Relaxed crystal structures

HgWO4 (C2/c), relaxed in r2SCAN+U:
{"group": "C2/c", "cell": {"a": 11.399, "b": 6.056, "c": 5.15, "beta": 112.71}, "sites": [["Hg", "4c", 0.25, 0.25, 0], ["W", "4e", 0, 0.188, 0.25], ["O", "8f", 0.0959, 0.0923, 0.0293], ["O", "8f", 0.1155, 0.3653, 0.4737]]}

PbWO4 (P21/c), relaxed in r2SCAN+U:
{"group": "P2_1/c", "cell": {"a": 5.624, "b": 4.978, "c": 13.67, "beta": 108.02}, "sites": [["Pb", "4e", 0.1729, 0.1976, 0.1512], ["W", "4e", 0.3853, 0.2492, 0.423], ["O", "4e", 0.0892, 0.1155, 0.3528], ["O", "4e", 0.273, 0.5429, 0.4827], ["O", "4e", 0.3955, 0.0571, 0.5619], ["O", "4e", 0.4571, 0.1085, 0.8139]]}

Li2W2O7 (P-1), relaxed in r2SCAN+U:
{"group": "P-1", "cell": {"a": 5.065, "b": 7.039, "c": 8.338, "alpha": 69.66, "beta": 77.41, "gamma": 84.83}, "sites": [["Li", "2i", 0.1403, 0.5023, 0.2668], ["Li", "2i", 0.3101, 0.2401, 0.9037], ["W", "2i", 0.1876, 0.9514, 0.3353], ["W", "2i", 0.3014, 0.7472, 0.8227], ["O", "2i", 0.0504, 0.1064, 0.1318], ["O", "2i", 0.0817, 0.7115, 0.3683], ["O", "2i", 0.1787, 0.522, 0.8201], ["O", "2i", 0.1792, 0.9147, 0.5754], ["O", "2i", 0.3528, 0.252, 0.2996], ["O", "2i", 0.3553, 0.6866, 0.0367], ["O", "2i", 0.4596, 0.0614, 0.7662]]}

Bi2WO6 (Aea2), relaxed in r2SCAN+U:
{"group": "Aea2", "cell": {"a": 5.486, "b": 16.603, "c": 5.511}, "sites": [["Bi", "8b", 0.0245, 0.1733, 0], ["W", "4a", 0, 0, 0.4616], ["O", "8b", 0.0779, 0.1071, 0.3896], ["O", "8b", 0.2341, 0.2492, 0.7137], ["O", "8b", 0.2439, 0.4795, 0.1703]]}

Bi2WO6 (Cmce), relaxed in r2SCAN+U:
{"group": "Cmce", "cell": {"a": 5.38, "b": 16.773, "c": 5.381}, "sites": [["Bi", "8f", 0, 0.6733, 0.0245], ["W", "4a", 0, 0, 0], ["O", "8f", 0, 0.1097, 0.0753], ["O", "8e", 0.25, 0.2496, 0.25], ["O", "8e", 0.25, 0.9817, 0.25]]}
